Relaxed crystal structures

Dy3Ir3Ga8 (Immm), relaxed in r2SCAN:
{"group": "Immm", "cell": {"a": 4.165, "b": 9.759, "c": 12.28}, "sites": [["Dy", "2a", 0, 0, 0], ["Dy", "4i", 0, 0, 0.3307], ["Ir", "2d", 0.5, 0, 0.5], ["Ir", "4h", 0, 0.222, 0.5], ["Ga", "8l", 0, 0.2843, 0.1231], ["Ga", "8l", 0, 0.3704, 0.3299]]}
